Relaxed structures from a DFT study of a regular Ga-O bond near the interface of amorphous HfO2 on amorphous InGa3Zn2O8

They can include metastable forms and reference structures, such as a clean host or a free molecule. Learned potentials proposed many of the starting structures, and made any amorphous part.

A reaction's end (Ga30H2Hf40In10O160Zn20), relaxed in r2SCAN:
262
Lattice="11 0 0 0 11 0 0 0 25.96" pbc="T T T"
Ga 1.169 5.01 0.136
H 1.357 6.61 0.055
O 0.632 1.421 0.421
Ga 1.934 9.661 0.481
O 4.478 5.769 0.721
O 4.261 10.971 0.673
O 3.392 8.475 0.871
O 0.345 8.626 0.909
Zn 4.807 1.866 0.999
In 9.831 2.539 1.119
O 10.274 6.048 1.196
O 7.664 10.018 1.244
Zn 7.348 0.912 1.649
O 7.16 5.852 1.69
Zn 7.018 7.946 1.775
H 0.852 8.299 1.764
In 9.686 9.802 1.833
Zn 5.725 4.56 2.045
O 1.899 5.26 1.958
O 1.385 10.514 2.023
O 6.241 2.609 2.135
Ga 4.493 9.763 2.111
Ga 1.454 1.358 2.171
O 3.23 2.003 2.255
In 3.47 6.728 2.401
O 9.366 0.861 2.465
O 8.864 7.85 2.458
O 0.551 2.945 2.56
O 8.86 3.75 2.559
Ga 8.827 5.63 2.602
Ga 0.528 6.372 2.562
O 5.209 8.045 2.831
Zn 2.789 3.74 2.927
O 1.54 7.859 2.907
O 5.764 0.048 2.971
O 4.34 4.923 3.439
Zn 7.548 2.856 3.632
O 3.439 10.006 3.641
Zn 4.052 0.91 3.782
Ga 1.525 9.722 3.778
O 10.531 5.644 3.855
O 10.328 9.651 3.949
Ga 0.246 3.957 4.073
O 1.21 0.727 4.181
O 8.079 6.092 4.315
In 10.092 0.77 4.508
In 8.979 8.007 4.547
Ga 6.711 10.653 4.47
O 1.981 4.227 4.715
Ga 5.369 7.888 4.701
O 3.351 6.931 4.796
O 7.011 8.886 4.763
O 8.013 0.936 4.951
O 10.224 2.885 5.133
O 6.605 3.518 5.126
Ga 3.568 5.113 5.216
O 3.68 1.939 5.301
Ga 7.14 5.182 5.554
O 1.527 9.193 5.574
O 5.748 6.382 5.688
O 5.832 0.233 5.984
In 1.89 1.28 6.091
Zn 5.05 2.875 6.192
Ga 2.722 7.995 6.158
O 4.528 8.647 6.367
O 9.686 7.899 6.484
O 10.787 0.303 6.599
Zn 10.979 9.307 6.723
Ga 7.432 1.086 6.776
Ga 10.387 3.367 6.89
O 4.102 4.518 6.889
Ga 4.711 10.35 7.112
O 10.476 5.122 7.346
O 7.868 5.189 7.277
O 1.02 2.659 7.379
Zn 5.628 7.192 7.413
O 2.985 10.95 7.388
O 6.287 2.295 7.591
O 9.037 2.282 7.617
Ga 9.078 6.595 7.637
O 2.019 7.38 7.733
O 8.278 10.726 7.794
Ga 9.892 0.594 8.237
O 7.362 7.626 8.234
Zn 0.892 5.851 8.314
O 5.74 10.377 8.618
In 7.647 3.593 8.684
O 0.375 9.787 8.683
Ga 4.188 4.637 8.82
O 4.53 6.627 8.904
Ga 7.412 9.398 8.866
Ga 2.175 10.303 8.921
Zn 1.757 2.642 9.069
Zn 5.45 1.49 9.188
O 3.757 2.832 9.165
O 10.172 6.892 9.222
Ga 2.834 7.356 9.474
O 5.988 4.595 9.635
O 2.349 5.43 9.619
O 3.442 9.145 9.59
O 1.943 0.75 9.985
Ga 10.693 8.672 10.037
O 9.897 0.982 10.059
O 7.158 2.017 10.088
O 8.919 9.312 10.134
In 6.305 6.628 10.203
O 8.845 4.145 10.436
O 6.406 8.818 10.496
O 1.317 7.814 10.61
Ga 9.536 5.854 10.689
Ga 4.841 9.862 10.69
O 4.836 0.683 10.807
O 1.113 3.115 10.795
Ga 8.289 0.91 11.023
Zn 0.485 0.441 11.164
In 3.312 1.975 11.229
O 8.128 6.843 11.195
Ga 1.828 4.778 11.444
Zn 7.184 3.454 11.531
O 3.535 4.007 11.694
O 10.959 5.309 11.691
Ga 7.938 8.789 11.701
O 5.044 6.686 11.868
O 0.066 9.595 11.86
In 10.236 3.134 12.024
O 7.684 10.66 12.223
O 4.494 9.354 12.403
O 8.314 2.095 12.502
Ga 4.715 5.062 12.53
Ga 1.121 8.032 12.5
O 10.938 1.284 12.828
O 2.097 6.312 12.824
O 2.77 0.913 12.926
O 6.232 4.139 12.962
Zn 5.676 8.047 13.198
O 1.274 3.716 13.339
O 10.568 7.398 13.398
O 7.579 8.224 13.395
Zn 10.342 10.395 13.47
Zn 3.438 10.21 13.646
O 9.692 4.193 13.808
Hf 0.235 5.515 13.874
Hf 7.391 0.805 14.085
Hf 1.528 1.925 14.104
O 2.084 8.616 14.059
O 4.293 5.242 14.376
Zn 8.901 7.418 14.545
O 5.7 2.024 14.691
Hf 3.166 6.925 14.709
O 8.9 10.669 14.739
Hf 5.749 4.019 15.027
O 4.903 7.945 14.971
O 0.524 10.815 15.04
O 6.1 10.616 15.248
O 8.436 2.133 15.332
O 1.653 5.668 15.366
O 2.998 2.419 15.491
O 3.281 10.57 15.535
O 7.34 5.066 15.57
O 10.065 5.949 15.612
O 0.352 2.221 15.747
Hf 9.139 4.07 15.812
Hf 9.92 0.852 16.098
Hf 4.587 0.982 16.112
O 7.933 7.86 16.169
Hf 1.542 9.473 16.156
Hf 6.159 8.873 16.41
O 2.681 7.684 16.592
O 10.974 8.114 16.69
O 5.399 3.961 17
Hf 1.819 2.998 17.142
O 10.96 4.133 17.059
Hf 0.682 6.219 17.077
O 5.471 7.216 17.544
O 10.134 10.393 17.489
O 5.96 1.233 17.587
O 8.436 4.285 17.707
Hf 9.129 8.507 17.733
Hf 6.861 5.661 17.765
O 9.505 1.846 17.871
O 3.494 1.88 17.88
O 7.495 9.727 17.87
O 4.933 9.756 17.878
O 2.12 10.104 17.9
O 2.187 4.827 18.009
Hf 3.681 8.11 18.414
O 1.034 1.79 18.553
O 8.242 6.861 18.676
Hf 5.291 2.872 18.771
Hf 10.058 3.655 18.899
O 10.754 5.773 18.903
O 1.648 7.524 18.963
Hf 10.074 0.435 19.24
Hf 6.416 10.967 19.191
Hf 2.681 0.514 19.314
O 6.059 4.814 19.37
O 10.123 8.461 19.534
O 3.835 6.498 19.65
O 6.925 2.124 19.784
Hf 1.779 5.626 19.909
O 4.644 0.956 19.966
O 3.283 9.458 20.057
O 8.367 10.814 20.108
O 8.845 4.534 20.231
O 0.76 10.81 20.201
O 0.72 3.909 20.341
O 4.176 3.467 20.379
Hf 9.459 6.5 20.44
O 9.856 2.093 20.455
Hf 0.962 8.781 20.476
O 6.139 9.741 20.881
O 2.375 1.607 21.124
Hf 4.76 5.351 21.125
Hf 7.649 3.251 21.292
O 0.411 6.816 21.253
O 8.046 7.677 21.304
Hf 0.563 2.273 21.536
O 2.673 5.597 21.71
Hf 4.373 9.051 21.842
Hf 8.076 9.622 21.778
Hf 4.25 2.041 21.942
O 6.64 4.904 21.938
O 5.287 7.186 22.011
O 10.259 9.396 21.96
O 2.298 8.472 22.079
O 9.081 5.673 22.431
O 6.26 2.15 22.5
O 4.297 10.985 22.481
O 4.298 3.995 22.834
O 8.755 2.794 22.926
Hf 7.262 6.648 22.939
Hf 1.666 6.796 23.035
O 0.399 0.932 23.239
O 0.529 3.422 23.161
O 7.132 8.687 23.441
O 8.618 10.773 23.439
Hf 10.635 10.14 23.721
O 3.245 1.789 23.947
Hf 9.729 4.402 23.855
O 4.236 8.974 24.018
O 0.591 8.339 24.131
O 0.191 5.862 24.161
O 3.179 6.323 24.306
Hf 7.21 2.209 24.394
O 5.847 5.968 24.479
Hf 4.043 10.953 24.502
O 6.132 0.339 24.726
Hf 1.341 2.154 24.667
Hf 4.248 4.459 24.716
O 8.605 6.638 24.742
O 2 10.609 24.92
O 8.073 3.987 25.004
Hf 7.494 9.87 25.092
Hf 4.598 7.463 25.318
O 5.489 2.991 25.401
O 2.449 3.819 25.449
Hf 10.372 7.326 25.423
O 9.517 9.311 25.363
O 10.812 3.741 25.622
Zn 7.311 5.555 25.791
O 8.336 1.409 25.894
O 6.27 8.355 25.955

A reaction's end (Ga30H2Hf40In10O160Zn20), relaxed in r2SCAN:
262
Lattice="11 0 0 0 11 0 0 0 25.96" pbc="T T T"
O 6.276 8.393 0.009
Ga 0.872 4.839 0.224
H 1.7 7.113 0.174
O 0.655 1.355 0.399
Ga 1.79 9.42 0.597
O 4.293 0.013 0.677
O 4.465 5.769 0.722
O 10.359 5.896 0.941
O 3.446 8.503 0.92
Zn 4.799 1.897 0.987
O 0.28 8.312 0.984
In 9.756 2.434 1.108
O 7.74 9.933 1.299
Zn 7.314 0.828 1.709
O 7.157 5.842 1.71
O 1.81 5.471 1.778
Zn 7.056 7.964 1.79
In 9.797 9.766 1.849
O 1.152 10.448 2.008
O 6.233 2.624 2.15
Zn 5.702 4.564 2.085
Ga 4.499 9.78 2.1
Ga 1.439 1.331 2.154
O 3.192 2.053 2.205
Ga 0.486 6.799 2.311
O 0.587 3.032 2.411
O 8.954 7.719 2.406
O 9.354 0.844 2.471
In 3.47 6.763 2.462
O 8.906 3.75 2.552
Ga 8.852 5.639 2.596
Zn 2.65 3.846 2.75
O 5.231 8.07 2.866
O 5.81 0.053 2.967
O 1.733 7.886 3.117
O 4.26 4.912 3.399
Zn 7.563 2.879 3.623
O 10.574 5.812 3.591
O 3.415 10.159 3.556
Zn 4.095 1.023 3.718
Ga 1.562 9.691 3.758
Ga 0.17 4.086 3.904
O 10.291 9.632 3.988
O 1.192 0.774 4.117
O 8.161 6.035 4.353
In 10.098 0.791 4.508
In 9.027 7.957 4.536
Ga 6.75 10.646 4.476
O 1.9 4.269 4.608
Ga 5.423 7.874 4.725
O 7.074 8.88 4.733
O 8.03 0.962 4.943
O 3.451 6.902 4.882
O 10.233 2.974 5.037
O 6.617 3.533 5.12
Ga 3.477 5.055 5.188
O 3.696 1.998 5.268
Ga 7.184 5.173 5.592
O 1.606 9.296 5.602
O 5.858 6.419 5.734
O 5.859 0.251 5.971
In 1.917 1.29 6.037
Ga 2.749 8.016 6.148
Zn 5.068 2.899 6.192
O 4.562 8.685 6.361
O 9.727 7.91 6.485
O 10.813 0.336 6.573
Zn 0.005 9.331 6.692
Ga 7.452 1.113 6.765
Ga 10.429 3.406 6.806
O 4.08 4.525 6.864
Ga 4.736 10.382 7.109
O 1.048 2.68 7.327
O 7.915 5.191 7.308
O 10.517 5.154 7.301
O 3.027 0.023 7.393
Zn 5.646 7.235 7.428
O 6.309 2.316 7.588
O 9.08 2.318 7.575
Ga 9.108 6.615 7.638
O 2.03 7.418 7.726
O 8.305 10.758 7.787
Ga 9.918 0.634 8.214
O 7.395 7.648 8.236
Zn 0.92 5.871 8.288
O 5.77 10.401 8.614
In 7.685 3.597 8.692
O 0.392 9.815 8.667
Ga 4.201 4.656 8.797
O 4.542 6.648 8.9
Ga 7.439 9.421 8.858
Ga 2.194 10.336 8.897
Zn 1.761 2.66 9.034
Zn 5.462 1.517 9.184
O 3.764 2.856 9.155
O 10.198 6.901 9.223
Ga 2.847 7.384 9.461
O 6.003 4.61 9.613
O 2.364 5.454 9.606
O 3.458 9.174 9.571
O 1.945 0.774 9.972
O 9.91 1.008 10.046
Ga 10.715 8.691 10.02
O 7.175 2.033 10.091
O 8.94 9.333 10.131
In 6.323 6.637 10.195
O 8.864 4.155 10.452
O 6.421 8.83 10.487
O 1.338 7.836 10.606
Ga 9.554 5.868 10.687
Ga 4.859 9.882 10.677
O 4.84 0.703 10.795
O 1.129 3.138 10.773
Ga 8.307 0.918 11.018
Zn 0.492 0.445 11.15
In 3.311 1.994 11.211
O 8.146 6.856 11.191
Ga 1.843 4.803 11.421
Zn 7.207 3.46 11.547
O 3.542 4.023 11.691
O 10.976 5.323 11.692
Ga 7.95 8.8 11.691
O 5.072 6.689 11.87
O 0.08 9.605 11.857
In 10.261 3.139 12.017
O 7.689 10.671 12.216
O 4.506 9.366 12.391
O 8.338 2.095 12.504
Ga 4.732 5.066 12.526
Ga 1.135 8.043 12.496
O 10.965 1.288 12.823
O 2.108 6.323 12.82
O 2.797 0.933 12.924
O 6.238 4.131 12.974
Zn 5.687 8.061 13.193
O 1.282 3.722 13.337
O 10.584 7.41 13.403
O 7.59 8.24 13.385
Zn 10.36 10.402 13.467
Zn 3.451 10.22 13.637
O 9.701 4.195 13.807
Hf 0.243 5.52 13.869
Hf 7.405 0.803 14.083
Hf 1.549 1.937 14.099
O 2.102 8.621 14.059
O 4.295 5.241 14.374
Zn 8.918 7.449 14.535
O 5.716 2.022 14.696
Hf 3.175 6.925 14.706
O 8.912 10.671 14.734
Hf 5.738 4.015 15.037
O 4.913 7.944 14.968
O 0.526 10.795 15.047
O 8.454 2.132 15.334
O 6.114 10.612 15.262
O 1.655 5.672 15.361
O 3.019 2.432 15.495
O 3.294 10.572 15.532
O 7.328 5.062 15.585
O 10.066 5.951 15.611
O 0.383 2.196 15.753
Hf 9.13 4.08 15.805
Hf 9.931 0.846 16.102
Hf 4.596 0.984 16.109
O 7.944 7.875 16.157
Hf 1.558 9.461 16.151
Hf 6.162 8.862 16.418
O 2.695 7.674 16.596
O 10.985 8.11 16.695
O 5.402 3.942 17.019
Hf 1.82 2.982 17.146
O 10.953 4.118 17.053
Hf 0.677 6.209 17.071
O 5.471 7.187 17.544
O 10.119 10.381 17.494
O 5.948 1.206 17.602
O 8.432 4.271 17.715
Hf 9.13 8.494 17.735
Hf 6.846 5.631 17.788
O 9.509 1.832 17.878
O 3.492 1.87 17.887
O 4.937 9.716 17.914
O 7.489 9.701 17.889
O 2.139 10.091 17.897
O 2.185 4.819 17.999
Hf 3.681 8.084 18.427
O 1.036 1.769 18.554
O 8.233 6.846 18.676
Hf 5.279 2.842 18.79
Hf 10.047 3.645 18.896
O 10.747 5.763 18.898
O 1.651 7.51 18.973
Hf 10.07 0.418 19.247
Hf 6.404 10.938 19.206
Hf 2.672 0.496 19.317
O 6.066 4.776 19.405
O 10.133 8.434 19.535
O 3.835 6.462 19.665
O 6.918 2.095 19.785
Hf 1.778 5.609 19.895
O 4.629 0.927 19.986
O 3.255 9.424 20.086
O 8.358 10.8 20.107
O 0.767 10.786 20.188
O 0.722 3.891 20.311
O 8.851 4.527 20.263
O 4.189 3.434 20.417
Hf 9.453 6.501 20.437
O 9.851 2.079 20.456
Hf 0.967 8.766 20.496
O 6.128 9.742 20.919
O 2.362 1.601 21.13
Hf 4.745 5.319 21.158
Hf 7.619 3.243 21.282
O 0.405 6.781 21.256
O 8.043 7.679 21.308
Hf 0.555 2.282 21.526
O 2.652 5.548 21.709
Hf 8.082 9.629 21.794
Hf 4.364 9.038 21.867
O 10.255 9.437 21.93
Hf 4.219 1.999 21.985
O 6.641 4.894 21.97
O 5.292 7.171 22.013
O 2.288 8.413 22.121
O 6.236 2.128 22.496
O 9.132 5.721 22.478
O 4.22 10.959 22.525
O 8.721 2.799 22.923
O 4.256 3.953 22.88
Hf 7.237 6.667 22.942
Hf 1.627 6.729 23.025
O 0.492 3.465 23.122
O 0.425 0.933 23.24
O 8.638 10.786 23.445
O 7.165 8.706 23.471
Hf 10.648 10.143 23.718
Hf 9.685 4.369 23.851
O 3.181 1.725 24.03
O 0.401 8.217 23.992
O 4.262 8.925 24.02
O 3.203 6.324 24.253
Hf 7.13 2.191 24.395
O 0.303 5.774 24.464
O 5.827 5.956 24.486
Hf 3.932 10.865 24.57
O 6.077 0.315 24.694
Hf 1.282 2.175 24.67
O 8.488 6.639 24.749
Hf 4.163 4.465 24.757
O 8.044 3.947 25.02
O 1.929 10.322 24.981
Hf 7.498 9.937 25.122
Hf 4.649 7.453 25.349
O 5.455 3.007 25.399
Hf 10.215 7.367 25.376
O 9.558 9.4 25.395
O 10.677 3.508 25.538
O 2.335 3.854 25.467
H 2.115 6.827 25.588
Zn 7.247 5.486 25.813
O 8.224 1.3 25.896

A reaction's end (Ga30H2Hf40In10O160Zn20), relaxed in r2SCAN:
262
Lattice="11 0 0 0 11 0 0 0 25.96" pbc="T T T"
H 1.645 7.234 0.138
Ga 0.776 4.725 0.279
O 0.554 1.282 0.387
O 0.947 7.83 0.472
Ga 1.805 9.545 0.51
O 4.355 0.177 0.626
O 4.358 4.13 0.935
O 3.449 8.73 0.855
Zn 4.737 2.123 0.956
O 10.235 5.783 0.959
In 9.595 2.412 1.054
H 4.421 6.504 1.121
O 7.661 9.789 1.423
Zn 7.162 0.788 1.706
O 1.791 5.561 1.679
O 7.189 5.953 1.698
Zn 6.853 7.933 1.736
In 9.735 9.916 1.879
O 0.903 10.325 1.913
Ga 1.331 1.387 2.129
Ga 4.443 9.913 2.061
O 3.072 2.014 2.228
O 6.266 2.516 2.206
Zn 5.801 4.491 2.238
O 0.454 3.08 2.256
Ga 0.385 6.799 2.321
O 9.631 7.813 2.3
Zn 2.926 3.974 2.439
O 9.233 0.893 2.51
O 8.744 3.706 2.49
Ga 8.901 5.533 2.55
In 3.416 6.903 2.633
O 5.184 8.223 2.944
O 5.736 0.052 3.023
O 1.606 7.939 3.09
O 3.249 10.246 3.421
O 4.365 5.061 3.478
O 10.585 5.695 3.606
Zn 4.013 1.081 3.684
Zn 7.567 2.767 3.69
Ga 1.442 9.73 3.737
Ga 0.322 4.027 3.845
O 1.129 0.819 4.037
O 10.29 9.757 4.082
O 8.132 6.184 4.206
O 2.048 4.116 4.441
In 10.071 0.874 4.544
In 9.186 7.98 4.461
Ga 6.785 10.703 4.461
Ga 5.593 8.023 4.733
O 7.241 8.953 4.654
O 3.242 6.873 4.917
O 8.007 1.069 4.96
O 10.282 3.013 5.009
O 6.588 3.65 5.061
Ga 3.467 5.056 5.165
O 3.768 1.871 5.361
Ga 7.203 5.28 5.494
O 1.617 9.391 5.597
O 5.861 6.513 5.687
O 5.938 0.196 6.009
In 1.917 1.271 6.013
Ga 2.731 8.076 6.148
Zn 5.085 2.962 6.163
O 4.573 8.729 6.299
O 9.78 7.919 6.449
O 10.837 0.397 6.586
Zn 0.007 9.386 6.689
Ga 7.454 1.118 6.803
Ga 10.464 3.444 6.785
O 4.092 4.564 6.851
Ga 4.732 10.413 7.114
O 7.934 5.242 7.217
O 1.1 2.731 7.282
O 10.536 5.184 7.308
O 3.023 0.021 7.412
Zn 5.638 7.252 7.414
O 6.322 2.359 7.564
O 9.113 2.364 7.572
Ga 9.12 6.654 7.611
O 2.025 7.512 7.752
O 8.338 10.788 7.803
Ga 9.944 0.68 8.235
O 7.402 7.686 8.209
Zn 0.926 5.942 8.285
In 7.699 3.654 8.648
O 5.774 10.433 8.62
O 0.378 9.866 8.677
Ga 4.2 4.692 8.779
O 4.544 6.691 8.889
Ga 7.443 9.449 8.858
Ga 2.192 10.356 8.917
Zn 1.766 2.69 9.01
Zn 5.46 1.578 9.177
O 3.771 2.893 9.151
O 10.195 6.944 9.21
Ga 2.853 7.425 9.475
O 6.016 4.656 9.57
O 2.372 5.498 9.6
O 3.459 9.21 9.612
O 1.942 0.811 9.97
Ga 10.712 8.726 10.023
O 9.913 1.053 10.064
O 7.184 2.08 10.063
O 8.938 9.367 10.137
In 6.319 6.671 10.195
O 8.859 4.197 10.426
O 6.422 8.856 10.483
O 1.329 7.865 10.61
Ga 9.555 5.903 10.672
Ga 4.875 9.929 10.687
O 4.848 0.751 10.79
O 1.129 3.176 10.752
Ga 8.293 0.958 11.012
Zn 0.496 0.479 11.159
In 3.308 2.028 11.207
O 8.146 6.888 11.182
Ga 1.841 4.835 11.415
Zn 7.208 3.498 11.53
O 3.543 4.058 11.683
O 10.97 5.354 11.686
Ga 7.948 8.831 11.691
O 5.068 6.722 11.872
O 0.085 9.637 11.861
In 10.257 3.169 12.003
O 7.675 10.706 12.208
O 4.538 9.419 12.407
O 8.332 2.132 12.495
Ga 4.73 5.097 12.528
Ga 1.134 8.069 12.501
O 10.965 1.323 12.829
O 2.106 6.351 12.823
O 2.791 0.958 12.919
O 6.238 4.16 12.969
Zn 5.689 8.091 13.207
O 1.286 3.758 13.319
O 10.586 7.44 13.409
O 7.594 8.265 13.382
Zn 10.366 10.431 13.47
Zn 3.446 10.246 13.639
O 9.706 4.216 13.804
Hf 0.239 5.548 13.871
Hf 7.402 0.817 14.083
Hf 1.552 1.98 14.09
O 2.109 8.64 14.064
O 4.294 5.26 14.376
Zn 8.918 7.48 14.539
O 5.722 2.044 14.688
Hf 3.172 6.939 14.716
O 8.913 10.69 14.727
Hf 5.739 4.035 15.037
O 4.911 7.957 14.981
O 0.525 10.803 15.056
O 8.459 2.151 15.328
O 6.116 10.623 15.274
O 1.651 5.684 15.367
O 3.026 2.475 15.48
O 3.297 10.59 15.537
O 7.323 5.076 15.594
O 10.062 5.973 15.613
O 0.391 2.214 15.747
Hf 9.129 4.103 15.802
Hf 9.934 0.862 16.1
Hf 4.588 1.012 16.09
O 7.938 7.91 16.153
Hf 1.557 9.47 16.154
Hf 6.149 8.868 16.442
O 2.692 7.676 16.613
O 10.988 8.122 16.71
O 5.404 3.952 17.033
Hf 1.822 3.016 17.139
O 10.953 4.137 17.051
Hf 0.684 6.223 17.091
O 10.095 10.387 17.489
O 5.911 1.179 17.598
O 5.464 7.163 17.558
O 8.434 4.273 17.716
Hf 9.121 8.497 17.74
Hf 6.835 5.609 17.827
O 9.506 1.835 17.872
O 3.477 1.884 17.867
O 7.476 9.7 17.918
O 2.137 10.102 17.893
O 2.18 4.848 18.021
O 4.93 9.677 17.972
O 1.034 1.804 18.54
Hf 3.674 8.062 18.453
O 8.221 6.847 18.68
Hf 5.253 2.831 18.785
Hf 10.052 3.648 18.891
O 10.74 5.772 18.908
O 1.644 7.508 18.998
Hf 10.026 0.408 19.249
Hf 6.372 10.93 19.228
Hf 2.637 0.517 19.299
O 6.117 4.724 19.469
O 10.115 8.44 19.548
O 6.908 2.082 19.729
O 3.836 6.466 19.734
Hf 1.765 5.62 19.942
O 4.598 0.936 19.968
O 3.202 9.409 20.117
O 8.325 10.803 20.138
O 0.741 10.788 20.157
O 0.716 3.905 20.317
O 8.857 4.534 20.265
O 9.841 2.083 20.425
O 4.145 3.464 20.397
Hf 9.445 6.506 20.444
Hf 0.952 8.773 20.527
O 6.104 9.731 20.964
O 2.332 1.608 21.107
Hf 7.545 3.284 21.213
Hf 4.698 5.304 21.248
O 0.384 6.778 21.271
O 8 7.676 21.317
Hf 0.522 2.28 21.514
O 2.62 5.595 21.797
Hf 8.085 9.626 21.822
Hf 4.313 9.059 21.876
O 10.232 9.482 21.915
Hf 4.174 2.027 21.971
O 6.596 4.904 22.047
O 5.246 7.168 22.15
O 2.217 8.42 22.197
O 6.218 2.075 22.369
O 9.107 5.742 22.481
O 4.17 10.978 22.498
O 8.661 2.817 22.843
O 4.207 3.937 22.868
Hf 7.23 6.681 22.948
O 0.411 3.458 23.106
Hf 1.552 6.724 23.115
O 0.358 0.916 23.174
O 7.275 8.674 23.527
O 8.675 10.757 23.529
Hf 10.651 10.121 23.739
Hf 9.619 4.335 23.845
O 0.157 8.123 23.908
O 3.114 1.743 23.99
O 4.187 8.976 24.009
Hf 7.133 2.044 24.263
O 6.086 0.163 24.532
O 0.218 5.746 24.542
Hf 3.957 10.946 24.548
O 2.966 6.371 24.59
Hf 1.195 2.113 24.654
Hf 4.1 4.311 24.846
O 5.599 5.862 24.752
O 8.388 6.489 24.768
O 1.848 10.395 24.871
O 5.478 2.775 25.047
O 8.03 3.783 25.072
Hf 7.507 9.925 25.192
Hf 4.516 7.538 25.334
O 2.169 3.787 25.386
Hf 10.081 7.291 25.412
O 10.584 3.416 25.496
O 9.658 9.365 25.592
Zn 7.158 5.298 25.838
O 8.116 1.087 25.9
O 6.214 8.415 25.901
